Relaxed surfaces of RhBO3 (R-3c)

Miller indices refer to the conventional cell with roughly a = 4.6 Å, c = 14.5 Å. A slab's termination, or an adsorbate's site, needn't be the most stable one. Unless it was free, the lattice is the bulk crystal's, which may come from another functional.

A (10-14) slab with CO added as an adsorbate (B12CO37Rh12), relaxed in r2SCAN with the first 36 atoms held:
62
Lattice="4.6507 7.2101 0 -4.6507 7.2101 0 0 0 21.3008" pbc="T T F"
O 0.704 1.494 5.948
O -0.704 5.099 5.948
O 0.704 8.704 5.948
O -0.704 12.309 5.948
O -1.365 2.44 6.632
O -3.286 6.045 6.632
O 1.365 6.045 6.632
O -1.365 9.65 6.632
B 0.033 2.394 6.684
B -0.033 5.999 6.684
B 0.033 9.604 6.684
B -0.033 13.209 6.684
Rh -2.291 4.243 6.774
Rh 2.36 4.243 6.774
Rh -2.36 7.848 6.774
Rh 2.291 7.848 6.774
O 0.69 3.285 7.527
O -0.69 6.89 7.527
O 3.961 6.89 7.527
O 0.69 10.495 7.527
O -1.639 4.52 8.62
O -3.012 8.125 8.62
O 1.639 8.125 8.62
O -1.639 11.73 8.62
Rh 0 0 9.4
O -0.948 1.803 9.4
Rh 0 3.605 9.4
B -2.344 5.408 9.4
O 0.948 5.408 9.4
B 2.307 5.408 9.4
Rh 0 7.21 9.4
B -2.307 9.013 9.4
O -0.948 9.013 9.4
B 2.344 9.013 9.4
Rh 0 10.815 9.4
O 0.948 12.618 9.4
O 1.634 2.687 10.183
O -1.655 6.299 10.182
O 3.012 6.295 10.182
O 1.636 9.898 10.183
O -0.698 3.93 11.272
O -3.971 7.537 11.295
O 0.684 7.529 11.28
O -0.705 11.129 11.27
Rh 2.349 6.578 12.023
Rh -2.372 10.19 12.026
Rh 2.288 10.18 12.025
B 0.015 1.233 12.115
B -0.041 4.821 12.108
Rh -2.33 6.587 12.146
O -1.367 8.399 12.149
B 0.031 8.427 12.113
B -0.054 12.019 12.113
O 1.341 11.976 12.129
O 1.359 4.78 12.152
O 3.272 8.384 12.169
O 0.682 2.137 12.854
O -0.683 5.708 12.884
O 0.702 9.326 12.853
O -0.724 12.909 12.862
C -2.88 6.831 13.886
O -3.144 6.937 14.982

A (10-14) slab with NO added as an adsorbate (B12NO37Rh12, net moment 1 μB), relaxed in r2SCAN with the first 36 atoms held:
62
Lattice="4.6507 7.2101 0 -4.6507 7.2101 0 0 0 21.3008" pbc="T T F"
O 0.704 1.494 5.948
O -0.704 5.099 5.948
O 0.704 8.704 5.948
O -0.704 12.309 5.948
O -1.365 2.44 6.632
O -3.286 6.045 6.632
O 1.365 6.045 6.632
O -1.365 9.65 6.632
B 0.033 2.394 6.684
B -0.033 5.999 6.684
B 0.033 9.604 6.684
B -0.033 13.209 6.684
Rh -2.291 4.243 6.774
Rh 2.36 4.243 6.774
Rh -2.36 7.848 6.774
Rh 2.291 7.848 6.774
O 0.69 3.285 7.527
O -0.69 6.89 7.527
O 3.961 6.89 7.527
O 0.69 10.495 7.527
O -1.639 4.52 8.62
O -3.012 8.125 8.62
O 1.639 8.125 8.62
O -1.639 11.73 8.62
Rh 0 0 9.4
O -0.948 1.803 9.4
Rh 0 3.605 9.4
B -2.344 5.408 9.4
O 0.948 5.408 9.4
B 2.307 5.408 9.4
Rh 0 7.21 9.4
B -2.307 9.013 9.4
O -0.948 9.013 9.4
B 2.344 9.013 9.4
Rh 0 10.815 9.4
O 0.948 12.618 9.4
O 1.639 2.69 10.182
O -1.633 6.29 10.183
O 3.014 6.294 10.183
O 1.652 9.911 10.172
O -0.677 3.927 11.3
O -3.947 7.523 11.269
O 0.701 7.539 11.273
O -0.685 11.137 11.277
Rh -2.28 6.585 12.026
Rh 2.366 6.576 12.028
Rh -2.347 10.181 12.023
B 0.056 1.202 12.12
B -0.015 4.834 12.12
B 0.041 8.427 12.111
Rh 2.326 10.194 12.149
B -0.033 12.032 12.113
O 1.38 4.778 12.171
O -1.358 8.384 12.153
O 3.312 8.369 12.153
O 1.366 12.001 12.153
O 0.738 2.086 12.864
O -0.683 5.74 12.857
O 0.683 9.317 12.885
O -0.703 12.928 12.857
N -1.849 3.321 13.917
O 2.215 10.943 14.811
